Relaxed point defects in BiSb3Te6 (R3m)

Each is one defect in a periodic cell, named by the atoms that it adds and removes. Nearby atoms may have rearranged, and its site needn't be the most stable one. Unless it was free, the lattice is the bulk crystal's, which may come from another functional.

Br in place of one Te atom (Bi7BrSb21Te41, charge +1), relaxed in r2SCAN+rVV10:
70
Lattice="-8.6213 -7.4663 0 2.1553 -11.1994 0 0 -2.4888 20.7527" pbc="T T T"
Bi -2.17 -11.226 0.019
Bi 2.141 -11.191 0.03
Bi -2.134 -3.738 0.016
Bi -4.315 -7.475 0.057
Br -6.484 -13.676 1.534
Te -2.184 -13.714 1.744
Te -4.354 -9.986 1.76
Te -0.034 -9.919 1.751
Te -6.497 -6.178 1.759
Te -2.13 -6.225 1.759
Te 0.02 -2.49 1.76
Te -6.451 -16.156 4.72
Te -4.31 -12.457 4.718
Te 0.018 -12.443 4.719
Te -6.448 -8.708 4.729
Te -2.148 -8.715 4.73
Te -4.295 -4.983 4.728
Te 0.037 -4.991 4.716
Sb -6.471 -18.644 6.409
Sb -4.315 -14.924 6.426
Sb -6.467 -11.195 6.414
Sb -2.166 -11.195 6.411
Sb -4.311 -7.455 6.42
Sb 0.002 -7.458 6.425
Sb -2.145 -3.729 6.413
Te -4.313 -17.423 8.395
Te -6.47 -13.687 8.391
Te -2.152 -13.688 8.392
Te -4.312 -9.956 8.39
Te -0.002 -9.955 8.389
Te -2.157 -6.219 8.391
Te -0.003 -2.486 8.391
Sb -6.462 -16.19 10.347
Sb 0.004 -12.459 10.343
Sb -6.467 -8.725 10.347
Sb -2.159 -8.726 10.345
Sb -4.31 -4.989 10.344
Sb -4.311 -12.449 10.354
Sb -0.003 -4.994 10.354
Te -6.482 -18.662 12.046
Te -4.327 -14.929 12.043
Te -2.173 -11.197 12.049
Te -4.326 -7.463 12.04
Te -0.02 -7.465 12.045
Te -2.174 -3.727 12.044
Te -6.486 -11.197 12.05
Te -4.299 -9.955 14.949
Te -4.287 -17.411 14.963
Te -6.454 -13.689 14.972
Te -2.159 -13.692 14.987
Te 0.026 -9.956 14.962
Te -2.14 -6.208 14.986
Te 0 -2.478 14.973
Sb -4.358 -12.466 16.608
Sb -6.465 -8.65 16.587
Sb -2.108 -8.73 16.593
Sb -6.465 -16.169 16.682
Sb -2.139 -16.147 16.689
Sb 0.012 -12.455 16.674
Sb -0.032 -4.961 16.685
Te -6.47 -18.674 18.625
Te -4.31 -14.92 18.629
Te -0.006 -14.917 18.637
Te -0.02 -7.455 18.617
Te -6.467 -11.198 18.704
Te -2.154 -11.174 18.696
Te -4.318 -7.47 18.688
Bi -4.214 -17.485 20.586
Bi -6.474 -13.578 20.601
Bi -0.096 -10.021 20.602

Br in place of one Te atom (Bi7BrSb21Te41, charge -1), loosely relaxed in r2SCAN+rVV10:
70
Lattice="-8.6213 -7.4663 0 2.1553 -11.1994 0 0 -2.4888 20.7527" pbc="T T T"
Te -6.468 -13.672 1.737
Te -2.153 -13.675 1.735
Te -4.334 -9.929 1.727
Te -0.018 -9.946 1.739
Te -6.467 -6.196 1.726
Te -2.163 -6.202 1.731
Te -0.008 -2.457 1.738
Te -6.445 -16.268 4.585
Te -4.251 -12.44 4.57
Te -0.019 -4.945 4.623
Te 0.03 -12.451 4.736
Te -6.421 -8.724 4.729
Te -2.203 -8.731 4.67
Te -4.217 -5.036 4.658
Sb -4.261 -14.966 6.089
Sb -6.506 -11.2 6.224
Sb -0.012 -7.542 6.156
Sb -2.087 -11.2 6.396
Sb -6.46 -18.782 6.504
Sb -2.242 -3.719 6.514
Sb -4.283 -7.502 6.581
Br -6.455 -13.856 7.827
Te -2.225 -13.671 8.329
Te -0.007 -9.931 8.297
Te 0.039 -2.535 8.325
Te -4.336 -17.414 8.386
Te -4.303 -9.984 8.401
Te -2.073 -6.193 8.384
Sb -6.433 -8.59 10.249
Sb -4.14 -4.988 10.246
Sb -0.121 -12.5 10.299
Sb -2.197 -8.854 10.302
Sb -5.065 -12.662 10.54
Sb -6.515 -16.193 10.577
Sb 0.489 -5.096 10.641
Te -6.486 -18.652 11.983
Te -2.109 -11.197 11.976
Te -4.29 -7.424 11.976
Te -2.292 -3.677 12.031
Te -4.39 -14.958 12.119
Te -0.029 -7.471 12.199
Te -6.473 -10.986 12.395
Te -4.277 -17.413 14.98
Te -6.45 -13.661 14.988
Te -2.151 -13.657 14.972
Te 0.038 -9.95 14.983
Te -4.244 -9.919 14.989
Te -2.142 -6.184 14.974
Te -0.013 -2.456 15.002
Sb -6.463 -16.164 16.672
Sb -2.161 -16.157 16.67
Sb -4.286 -12.429 16.668
Sb -0.02 -12.423 16.687
Sb -6.449 -8.69 16.673
Sb -2.121 -8.681 16.661
Sb 0.013 -4.963 16.672
Te -6.457 -18.636 18.623
Te -4.311 -14.892 18.641
Te -0.002 -14.906 18.649
Te -6.473 -11.172 18.647
Te -2.155 -11.159 18.644
Te -4.298 -7.433 18.625
Te 0.012 -7.445 18.639
Bi -4.301 -17.414 20.712
Bi -6.463 -13.694 20.711
Bi -2.154 -13.693 20.717
Bi -8.615 -9.959 20.708
Bi -4.305 -9.955 20.708
Bi 0.008 -9.964 20.725
Bi -2.139 -6.213 20.717

Br in place of one Te atom (Bi7BrSb21Te41, charge +1), relaxed in HSE06:
70
Lattice="-8.6213 -7.4663 0 2.1553 -11.1994 0 0 -2.4888 20.7527" pbc="T T T"
Bi -2.173 -11.228 0.004
Bi 2.142 -11.191 0.013
Bi -4.317 -7.477 0.035
Bi -2.131 -3.741 0.004
Br -6.484 -13.672 1.46
Te -2.173 -13.714 1.687
Te -4.351 -9.968 1.704
Te -0.051 -9.932 1.695
Te -6.493 -6.194 1.704
Te -2.149 -6.226 1.704
Te 0.014 -2.471 1.706
Te -6.449 -16.178 4.809
Te -4.292 -12.45 4.811
Te 0.018 -12.442 4.784
Te -6.445 -8.704 4.789
Te -2.139 -8.713 4.789
Te -4.289 -4.981 4.798
Te 0.02 -4.978 4.808
Sb -6.473 -18.655 6.44
Sb -6.468 -11.19 6.438
Sb -2.159 -11.186 6.44
Sb -4.309 -7.457 6.446
Sb -2.153 -3.72 6.446
Sb -4.314 -14.923 6.451
Sb 0.003 -7.457 6.45
Te -4.315 -17.421 8.392
Te -6.468 -13.687 8.385
Te -2.152 -13.689 8.388
Te -4.312 -9.957 8.392
Te -0.004 -9.954 8.385
Te -2.156 -6.217 8.39
Te -0.002 -2.482 8.389
Sb -6.466 -16.193 10.318
Sb -4.305 -12.456 10.328
Sb 0.003 -12.462 10.313
Sb -6.468 -8.724 10.321
Sb -2.158 -8.728 10.322
Sb -4.311 -4.991 10.32
Sb -0.002 -4.991 10.323
Te -6.488 -18.661 11.981
Te -4.336 -14.934 11.981
Te -6.486 -11.196 11.978
Te -2.178 -11.196 11.987
Te -4.333 -7.464 11.98
Te -0.023 -7.454 11.981
Te -2.177 -3.726 11.98
Te -4.284 -17.424 15.015
Te -6.439 -13.688 15.031
Te -2.15 -13.696 15.038
Te -4.301 -9.955 15.002
Te 0.026 -9.95 15.018
Te -2.132 -6.212 15.036
Te -0.001 -2.475 15.022
Sb -4.352 -12.472 16.624
Sb -6.47 -8.652 16.603
Sb -2.104 -8.729 16.611
Sb -6.461 -16.172 16.71
Sb -2.137 -16.147 16.708
Sb 0.017 -12.457 16.698
Sb -0.033 -4.961 16.707
Te -6.475 -18.674 18.619
Te -4.31 -14.919 18.624
Te -0.007 -14.918 18.622
Te -0.019 -7.451 18.609
Te -6.468 -11.21 18.702
Te -2.147 -11.167 18.692
Te -4.328 -7.464 18.685
Bi -4.202 -17.499 20.565
Bi -6.475 -13.558 20.578
Bi -0.114 -10.034 20.58

Br in place of one Te atom (Bi7BrSb21Te41, atomic moments summing to 0.5 μB), relaxed in HSE06:
70
Lattice="-8.6213 -7.4663 0 2.1553 -11.1994 0 0 -2.4888 20.7527" pbc="T T T"
Bi -4.327 -7.47 0.01
Br -6.496 -13.685 1.454
Te -2.185 -13.718 1.657
Te -4.371 -9.979 1.678
Te -0.058 -9.922 1.667
Te -6.505 -6.186 1.679
Te -2.154 -6.229 1.673
Te -0.003 -2.476 1.674
Te -6.442 -16.173 4.808
Te -4.294 -12.453 4.808
Te 0.019 -12.447 4.799
Te -6.446 -8.708 4.803
Te -2.133 -8.714 4.804
Te -4.288 -4.976 4.804
Te 0.031 -4.986 4.801
Sb -6.474 -18.656 6.446
Sb -2.153 -3.735 6.448
Sb -4.313 -14.925 6.467
Sb -6.472 -11.196 6.453
Sb -2.164 -11.198 6.453
Sb -4.312 -7.463 6.451
Sb 0.001 -7.466 6.459
Te -4.312 -17.429 8.396
Te -6.467 -13.684 8.395
Te -2.152 -13.686 8.396
Te -4.311 -9.952 8.394
Te -0.001 -9.955 8.396
Te -2.158 -6.222 8.395
Te -0.003 -2.487 8.398
Sb -6.463 -16.189 10.318
Sb -4.311 -12.45 10.336
Sb 0.003 -12.455 10.329
Sb -6.465 -8.725 10.324
Sb -2.159 -8.72 10.331
Sb -4.31 -4.988 10.321
Sb -0.002 -4.989 10.326
Te -6.488 -18.66 11.98
Te -4.333 -14.933 11.981
Te -6.492 -11.201 11.983
Te -2.18 -11.196 11.993
Te -4.334 -7.463 11.982
Te -0.023 -7.461 11.982
Te -2.183 -3.73 11.982
Te -4.29 -17.415 15.028
Te -6.446 -13.687 15.034
Te -2.163 -13.693 15.041
Te 0.024 -9.956 15.022
Te -4.303 -9.945 15.005
Te -2.138 -6.21 15.04
Te -0.005 -2.471 15.025
Sb -4.357 -12.473 16.609
Sb -6.486 -8.672 16.594
Sb -2.124 -8.725 16.597
Sb -6.474 -16.181 16.688
Sb -2.151 -16.156 16.695
Sb 0 -12.455 16.683
Sb -0.035 -4.96 16.688
Te -6.479 -18.678 18.597
Te -4.316 -14.918 18.605
Te -0.016 -14.923 18.614
Te -0.031 -7.456 18.587
Te -6.476 -11.203 18.679
Te -2.16 -11.175 18.67
Te -4.335 -7.474 18.659
Bi -4.211 -17.484 20.542
Bi -0.112 -10.023 20.55
Bi -6.486 -13.565 20.562
Bi -2.182 -13.713 20.724
Bi 2.134 -13.67 20.734
Bi -2.135 -6.229 20.713

Pb in place of one Bi atom (Bi15PbSb48Te96, charge -1), relaxed in r2SCAN+rVV10:
160
Lattice="-17.2426 0 0 -8.6213 -14.9326 0 -8.6213 4.9775 20.7527" pbc="T T T"
Te -19.388 -13.694 1.718
Te -15.091 -13.695 1.717
Te -17.238 -9.957 1.716
Te -12.927 -9.951 1.718
Te -8.618 -9.966 1.733
Te -21.547 -9.948 1.72
Te -19.398 -6.228 1.718
Te -15.077 -6.229 1.718
Te -10.77 -6.224 1.721
Te -6.462 -6.223 1.721
Te -12.937 -2.487 1.735
Te -8.617 -2.494 1.72
Te -4.301 -2.485 1.732
Te -23.656 -13.659 1.776
Te -10.828 -13.659 1.776
Te -17.239 -2.55 1.778
Te -25.871 -12.442 4.711
Te -21.544 -12.433 4.72
Te -17.247 -12.439 4.721
Te -12.949 -12.434 4.719
Te -23.712 -8.707 4.718
Te -19.4 -8.707 4.721
Te -15.093 -8.708 4.721
Te -10.784 -8.707 4.718
Te -21.558 -4.975 4.718
Te -17.247 -4.992 4.719
Te -12.938 -4.976 4.717
Te -8.626 -4.974 4.72
Te -19.402 -1.239 4.71
Te -15.095 -1.24 4.71
Te -10.781 -1.239 4.718
Te -6.472 -1.239 4.718
Sb -23.709 -11.2 6.404
Sb -19.401 -11.197 6.412
Sb -15.087 -11.198 6.412
Sb -10.781 -11.198 6.405
Sb -21.554 -7.464 6.409
Sb -17.244 -7.463 6.413
Sb -12.935 -7.464 6.409
Sb -8.624 -7.465 6.409
Sb -19.397 -3.731 6.404
Sb -15.092 -3.731 6.404
Sb -10.781 -3.729 6.409
Sb -6.467 -3.729 6.409
Sb -17.245 0.003 6.403
Sb -12.936 0.005 6.405
Sb -8.624 0.004 6.41
Sb -4.313 0.005 6.405
Te -25.864 -9.956 8.373
Te -21.555 -9.954 8.377
Te -17.244 -9.956 8.39
Te -12.931 -9.954 8.378
Te -23.709 -6.221 8.376
Te -19.4 -6.221 8.378
Te -15.086 -6.221 8.378
Te -10.777 -6.221 8.376
Te -21.552 -2.488 8.373
Te -17.243 -2.488 8.372
Te -12.933 -2.488 8.374
Te -8.621 -2.488 8.376
Te -19.398 1.245 8.372
Te -15.087 1.245 8.372
Te -10.777 1.243 8.378
Te -6.466 1.243 8.379
Sb -25.864 -12.45 10.342
Sb -21.554 -12.447 10.342
Sb -17.243 -12.445 10.34
Sb -12.93 -12.448 10.342
Sb -23.709 -8.715 10.341
Sb -19.397 -8.714 10.34
Sb -15.089 -8.714 10.34
Sb -10.776 -8.715 10.341
Sb -21.552 -4.978 10.342
Sb -17.243 -4.978 10.342
Sb -12.934 -4.979 10.341
Sb -8.622 -4.98 10.34
Sb -19.395 -1.245 10.342
Sb -15.09 -1.245 10.342
Sb -10.778 -1.247 10.341
Sb -6.464 -1.246 10.342
Te -28.016 -11.204 12.035
Te -23.709 -11.203 12.035
Te -19.4 -11.203 12.036
Te -15.082 -11.204 12.036
Te -25.863 -7.468 12.035
Te -21.554 -7.466 12.034
Te -17.242 -7.464 12.036
Te -12.93 -7.467 12.034
Te -23.708 -3.735 12.035
Te -19.395 -3.731 12.037
Te -15.088 -3.732 12.035
Te -10.776 -3.735 12.035
Te -21.549 -0.002 12.037
Te -17.241 -0.002 12.035
Te -12.933 -0.002 12.035
Te -8.62 -0.005 12.034
Te -30.174 -9.955 14.985
Te -25.866 -9.952 14.986
Te -21.557 -9.953 14.983
Te -17.243 -9.951 14.991
Te -28.022 -6.221 14.988
Te -23.71 -6.219 14.987
Te -19.399 -6.214 14.983
Te -15.088 -6.215 14.983
Te -25.866 -2.487 14.987
Te -21.558 -2.487 14.984
Te -17.243 -2.476 14.978
Te -12.93 -2.488 14.985
Te -23.711 1.244 14.984
Te -19.391 1.241 14.979
Te -15.096 1.243 14.981
Te -10.782 1.245 14.982
Sb -28.02 -8.718 16.669
Sb -23.701 -8.716 16.666
Sb -19.391 -8.706 16.675
Sb -15.086 -8.708 16.675
Sb -25.86 -4.975 16.668
Sb -21.54 -4.972 16.667
Sb -17.237 -4.985 16.681
Sb -12.938 -4.974 16.668
Sb -23.7 -1.234 16.668
Sb -19.387 -1.237 16.665
Sb -15.091 -1.236 16.665
Sb -10.779 -1.232 16.666
Sb -21.562 2.496 16.682
Sb -17.241 2.482 16.665
Sb -12.918 2.5 16.681
Sb -8.62 2.496 16.674
Te -30.177 -7.47 18.636
Te -25.862 -7.469 18.632
Te -21.548 -7.468 18.633
Te -17.242 -7.445 18.598
Te -28.018 -3.733 18.632
Te -23.707 -3.734 18.631
Te -19.392 -3.736 18.627
Te -15.089 -3.735 18.629
Te -25.863 0.005 18.635
Te -21.553 0.003 18.629
Te -17.242 -0.001 18.638
Te -12.93 0.005 18.628
Te -23.693 3.725 18.598
Te -19.402 3.729 18.629
Te -15.084 3.73 18.629
Te -10.79 3.729 18.601
Bi -25.864 -9.962 20.7
Bi -30.203 -9.944 20.734
Bi -21.525 -9.943 20.729
Bi -32.328 -6.255 20.734
Bi -19.394 -6.258 20.733
Bi -28.021 -6.227 20.707
Bi -23.702 -6.228 20.706
Bi -25.861 -2.487 20.706
Bi -21.548 -2.492 20.701
Bi -17.24 -2.504 20.704
Bi -12.931 -2.488 20.702
Bi -19.408 1.247 20.704
Bi -15.075 1.247 20.704
Bi -27.99 1.262 20.733
Bi -23.736 1.259 20.734
Pb -8.621 4.977 20.749

One Te vacancy (Bi7Sb21Te41, charge +1, atomic moments summing to 0.5 μB), relaxed in r2SCAN+rVV10:
69
Lattice="-8.6208 -7.4658 0 2.1552 -11.1987 0 0 -2.4886 20.7554" pbc="T T T"
Bi -2.125 -11.244 0.01
Bi -8.6 -7.518 0.07
Bi -0.009 -7.442 0.091
Te -6.475 -13.672 1.756
Te -2.182 -13.706 1.771
Te -4.333 -9.954 1.763
Te -0.01 -9.955 1.814
Te -6.459 -6.225 1.781
Te -2.186 -6.197 1.778
Te -0.006 -2.505 1.769
Te -6.45 -16.17 4.694
Te -4.299 -12.442 4.691
Te 0.013 -12.444 4.707
Te -6.457 -8.712 4.699
Te -2.147 -8.712 4.687
Te -4.293 -4.975 4.7
Te 0.015 -4.976 4.699
Sb -6.467 -18.65 6.393
Sb -4.311 -14.909 6.38
Sb -6.472 -11.187 6.394
Sb -2.155 -11.186 6.387
Sb -0.006 -7.462 6.376
Sb -4.321 -7.45 6.389
Sb -2.154 -3.72 6.399
Te -6.473 -13.683 8.345
Te -2.159 -13.683 8.348
Te -0.004 -2.479 8.347
Te -4.311 -17.419 8.351
Te -4.314 -9.948 8.352
Te -0.012 -9.949 8.352
Te -2.172 -6.216 8.352
Sb -6.467 -16.175 10.315
Sb -4.327 -12.453 10.308
Sb -0.007 -12.451 10.316
Sb -6.465 -8.724 10.329
Sb -2.151 -8.72 10.325
Sb -4.32 -4.978 10.319
Sb -0.002 -4.988 10.302
Te -6.489 -18.656 12.003
Te -4.367 -14.906 12.031
Te -6.492 -11.227 12.017
Te -2.18 -11.19 12.01
Te -4.337 -7.457 12.016
Te 0.004 -7.443 12.019
Te -2.174 -3.726 12.008
Te -4.298 -17.446 15.007
Te -2.176 -13.683 14.976
Te -4.268 -9.966 14.997
Te 0.043 -9.953 14.987
Te -2.121 -6.188 15.015
Te 0.031 -2.535 14.98
Sb 0.005 -12.471 16.564
Sb -6.432 -8.749 16.643
Sb -6.432 -16.302 16.744
Sb -2.162 -16.18 16.682
Sb -4.231 -12.373 16.713
Sb -2.112 -8.658 16.668
Sb 0.038 -4.997 16.679
Te -6.509 -18.579 18.55
Te -2.24 -11.264 18.545
Te 0.085 -14.946 18.601
Te -4.309 -7.469 18.645
Te -4.28 -14.937 18.705
Te -6.481 -11.162 18.687
Te -0.027 -7.484 18.684
Bi -4.279 -17.42 20.738
Bi -6.429 -13.697 20.704
Bi -2.152 -6.244 20.716
Bi -4.34 -9.964 20.752

One Te vacancy (Bi7Sb21Te41, charge +2), relaxed in HSE06:
69
Lattice="-8.6208 -7.4658 0 2.1552 -11.1987 0 0 -2.4886 20.7554" pbc="T T T"
Bi -2.222 -11.212 0.126
Bi -8.577 -7.538 0.116
Bi 0.028 -7.416 0.102
Te -6.475 -13.664 1.735
Te -2.17 -13.724 1.745
Te -6.444 -6.219 1.748
Te -2.18 -6.203 1.738
Te 0 -9.954 1.793
Te -4.368 -9.948 1.755
Te -0.01 -2.52 1.754
Te -6.45 -16.176 4.767
Te -4.288 -12.452 4.765
Te 0.016 -12.443 4.773
Te -6.452 -8.712 4.771
Te -2.132 -8.713 4.761
Te -4.29 -4.985 4.772
Te 0.026 -4.975 4.774
Sb -6.466 -18.655 6.426
Sb -4.305 -14.913 6.419
Sb -6.473 -11.187 6.435
Sb -2.148 -11.185 6.42
Sb -0.003 -7.464 6.416
Sb -4.323 -7.449 6.442
Sb -2.154 -3.725 6.439
Te -4.31 -17.429 8.359
Te -6.465 -13.683 8.362
Te -2.156 -13.689 8.357
Te -0.007 -9.951 8.361
Te -4.31 -9.949 8.371
Te -2.167 -6.216 8.36
Te 0.002 -2.487 8.352
Sb -6.473 -16.18 10.312
Sb -4.325 -12.459 10.289
Sb -0.003 -12.454 10.3
Sb -6.457 -8.72 10.302
Sb -2.157 -8.737 10.3
Sb -4.311 -4.989 10.287
Sb 0.005 -4.99 10.287
Te -6.491 -11.212 11.946
Te -6.489 -18.662 11.959
Te -4.347 -14.921 11.952
Te -2.174 -11.194 11.96
Te -4.337 -7.463 11.962
Te -0.01 -7.452 11.951
Te -2.178 -3.729 11.952
Te -4.295 -17.485 15.022
Te -2.134 -13.673 14.989
Te -4.233 -9.943 15.021
Te 0.042 -9.947 14.99
Te 0.025 -2.51 14.999
Te -2.185 -6.186 15.056
Sb 0.025 -12.433 16.514
Sb -2.213 -16.19 16.671
Sb -4.105 -12.318 16.739
Sb -6.419 -8.772 16.65
Sb -2.111 -8.644 16.669
Sb -6.416 -16.408 16.761
Sb -0.192 -4.871 16.831
Te -6.487 -18.586 18.519
Te 0.055 -14.92 18.545
Te -2.209 -11.282 18.516
Te -4.31 -7.468 18.64
Te -4.27 -14.941 18.699
Te -6.478 -11.158 18.672
Te -0.025 -7.482 18.675
Bi -4.257 -17.395 20.701
Bi -6.458 -13.699 20.687
Bi -4.362 -9.952 20.718
Bi -2.138 -6.282 20.696

One Te vacancy (Bi7Sb21Te41, charge +1, atomic moments summing to 0.5 μB), relaxed in HSE06:
69
Lattice="-8.6208 -7.4658 0 2.1552 -11.1987 0 0 -2.4886 20.7554" pbc="T T T"
Bi -8.604 -7.531 0.06
Bi -0.01 -7.422 0.097
Te -6.49 -13.668 1.712
Te -2.193 -13.702 1.727
Te -4.332 -9.97 1.69
Te -6.468 -6.22 1.733
Te -2.204 -6.189 1.735
Te -0.016 -2.501 1.716
Te -0.027 -9.945 1.767
Te -6.456 -16.174 4.759
Te -4.299 -12.445 4.76
Te 0.015 -12.439 4.768
Te -6.452 -8.709 4.766
Te -2.143 -8.71 4.751
Te -4.294 -4.98 4.763
Te 0.021 -4.97 4.767
Sb -6.466 -18.655 6.425
Sb -4.313 -14.913 6.412
Sb -6.469 -11.182 6.428
Sb -2.155 -11.183 6.418
Sb -4.32 -7.451 6.427
Sb -0.007 -7.46 6.407
Sb -2.159 -3.716 6.43
Te -4.316 -17.421 8.359
Te -6.473 -13.681 8.357
Te -2.162 -13.685 8.353
Te -4.314 -9.947 8.362
Te -0.013 -9.949 8.358
Te -2.171 -6.212 8.359
Te -0.005 -2.478 8.354
Sb -6.469 -16.179 10.301
Sb -4.327 -12.453 10.291
Sb -0.005 -12.45 10.293
Sb -6.464 -8.712 10.303
Sb -2.16 -8.729 10.296
Sb -4.31 -4.989 10.287
Sb -0.001 -4.991 10.288
Te -4.352 -14.916 11.95
Te -6.495 -11.203 11.944
Te -0.021 -7.453 11.946
Te -2.185 -3.725 11.95
Te -6.494 -18.657 11.956
Te -2.184 -11.189 11.957
Te -4.338 -7.458 11.962
Te -2.142 -13.677 15.024
Te 0.042 -9.975 15.031
Te -4.256 -9.944 15.038
Te 0.032 -2.531 15.022
Te -4.28 -17.464 15.054
Te -2.129 -6.189 15.063
Sb 0.021 -12.485 16.578
Sb -2.155 -16.179 16.707
Sb -6.427 -8.754 16.658
Sb -2.097 -8.645 16.684
Sb -0.005 -4.981 16.682
Sb -6.432 -16.379 16.769
Sb -4.154 -12.322 16.751
Te -6.505 -18.575 18.535
Te -2.239 -11.261 18.525
Te 0.071 -14.942 18.604
Te -4.31 -7.464 18.633
Te -4.287 -14.939 18.69
Te -6.494 -11.163 18.67
Te -0.035 -7.475 18.659
Bi -4.269 -17.407 20.715
Bi -2.111 -13.756 20.725
Bi -6.419 -13.697 20.668
Bi -4.36 -9.973 20.73
Bi -2.148 -6.247 20.683

One Te vacancy (Bi7Sb21Te41), relaxed in HSE06:
69
Lattice="-8.6208 -7.4658 0 2.1552 -11.1987 0 0 -2.4886 20.7554" pbc="T T T"
Bi -0.058 -7.455 0.004
Bi 0.005 -0.038 0.025
Te -6.498 -13.67 1.67
Te -2.202 -13.682 1.697
Te -4.319 -9.954 1.672
Te -0.039 -9.942 1.71
Te -6.486 -6.207 1.723
Te -2.214 -6.211 1.707
Te -0.016 -2.487 1.691
Te -6.455 -16.173 4.762
Te -4.296 -12.44 4.766
Te 0.02 -12.437 4.773
Te -6.451 -8.705 4.769
Te -2.144 -8.708 4.755
Te -4.291 -4.977 4.765
Te 0.022 -4.97 4.771
Sb -6.463 -18.655 6.433
Sb -4.313 -14.917 6.416
Sb -6.459 -11.181 6.43
Sb -2.157 -11.185 6.428
Sb -4.316 -7.453 6.427
Sb -0.006 -7.46 6.412
Sb -2.156 -3.714 6.43
Te -4.313 -17.415 8.367
Te -6.474 -13.679 8.365
Te -2.159 -13.682 8.364
Te -4.312 -9.946 8.364
Te -0.01 -9.948 8.367
Te -2.169 -6.21 8.367
Te -0.003 -2.474 8.366
Sb -6.461 -16.182 10.305
Sb -4.324 -12.452 10.302
Sb -0.004 -12.455 10.302
Sb -6.464 -8.709 10.318
Sb -2.155 -8.728 10.306
Sb -4.303 -4.992 10.304
Sb 0 -4.993 10.298
Te -6.489 -18.657 11.967
Te -4.35 -14.912 11.959
Te -6.494 -11.195 11.952
Te -2.186 -11.189 11.967
Te -4.329 -7.456 11.976
Te -0.019 -7.455 11.951
Te -2.184 -3.726 11.963
Te 0.038 -2.541 15.049
Te -4.275 -17.433 15.075
Te -2.195 -13.672 15.059
Te -4.286 -9.969 15.055
Te 0.042 -9.985 15.071
Te -2.058 -6.19 15.082
Sb -0.021 -12.508 16.626
Sb -6.433 -8.739 16.648
Sb 0.207 -5.047 16.598
Sb -2.111 -16.176 16.703
Sb -4.335 -12.371 16.73
Sb -2.097 -8.667 16.707
Sb -6.442 -16.328 16.798
Te -6.513 -18.591 18.55
Te 0.063 -14.945 18.646
Te -2.244 -11.227 18.568
Te -4.304 -7.459 18.626
Te -0.024 -7.456 18.636
Te -4.303 -14.922 18.68
Te -6.5 -11.17 18.652
Bi -2.072 -13.764 20.617
Bi -4.295 -17.417 20.725
Bi -6.403 -13.704 20.671
Bi -4.347 -9.986 20.716
Bi -2.166 -6.229 20.686

Hf in place of one Sb atom (Bi7HfSb20Te42, charge +1), loosely relaxed in r2SCAN+rVV10:
70
Lattice="-8.6208 -7.4658 0 2.1552 -11.1987 0 0 -2.4886 20.7558" pbc="T T T"
Bi -4.312 -14.944 0.004
Bi -6.457 -11.217 0.002
Te -2.16 -13.695 1.749
Te -4.325 -9.951 1.74
Te -0.006 -9.962 1.728
Te -6.476 -6.218 1.738
Te -2.166 -6.235 1.741
Te -0.006 -2.481 1.736
Te -6.484 -13.69 1.774
Te -6.444 -16.183 4.713
Te -4.29 -12.444 4.709
Te 0.022 -12.445 4.71
Te -6.444 -8.712 4.707
Te -2.135 -8.717 4.705
Te -4.285 -4.977 4.707
Te 0.017 -4.975 4.717
Sb -6.459 -18.657 6.401
Sb -4.308 -14.921 6.401
Sb -6.464 -11.187 6.408
Sb -2.152 -11.187 6.402
Sb -4.308 -7.452 6.396
Sb -0.001 -7.459 6.403
Sb -2.153 -3.723 6.409
Te -4.304 -17.418 8.362
Te -6.467 -13.687 8.361
Te -2.152 -13.685 8.368
Te -4.306 -9.952 8.365
Te 0.001 -9.954 8.367
Te -2.157 -6.22 8.362
Te 0.004 -2.488 8.369
Sb -6.466 -16.185 10.329
Sb 0.002 -12.451 10.335
Sb -4.303 -12.45 10.335
Sb -6.466 -8.726 10.342
Sb -2.162 -8.715 10.332
Sb -4.315 -4.985 10.335
Sb 0.005 -4.993 10.326
Te -6.481 -18.653 12.031
Te -4.334 -14.928 12.029
Te -6.485 -11.205 12.03
Te -2.168 -11.188 12.03
Te -4.335 -7.458 12.036
Te -0.013 -7.464 12.028
Te -2.169 -3.73 12.026
Te -2.138 -13.67 14.959
Te -4.291 -9.943 14.987
Te -2.158 -6.217 14.97
Te 0.015 -2.504 14.97
Te -4.43 -17.349 15.107
Te -6.447 -13.84 15.124
Te 0.123 -9.895 15.133
Sb -2.135 -16.161 16.642
Sb 0.005 -12.45 16.648
Sb -4.28 -12.442 16.655
Sb -6.474 -8.725 16.656
Sb -2.17 -8.699 16.675
Sb 0 -4.979 16.656
Hf -6.45 -16.178 16.854
Te -6.469 -18.56 18.552
Te -4.395 -14.964 18.55
Te 0 -14.952 18.625
Te -6.468 -11.199 18.626
Te -2.152 -11.206 18.637
Te -4.317 -7.459 18.639
Te 0.101 -7.508 18.556
Bi -2.123 -13.666 20.746
Bi -8.583 -10.013 20.723
Bi -4.307 -9.968 20.687
Bi -0.008 -9.959 20.747
Bi -2.191 -6.24 20.733
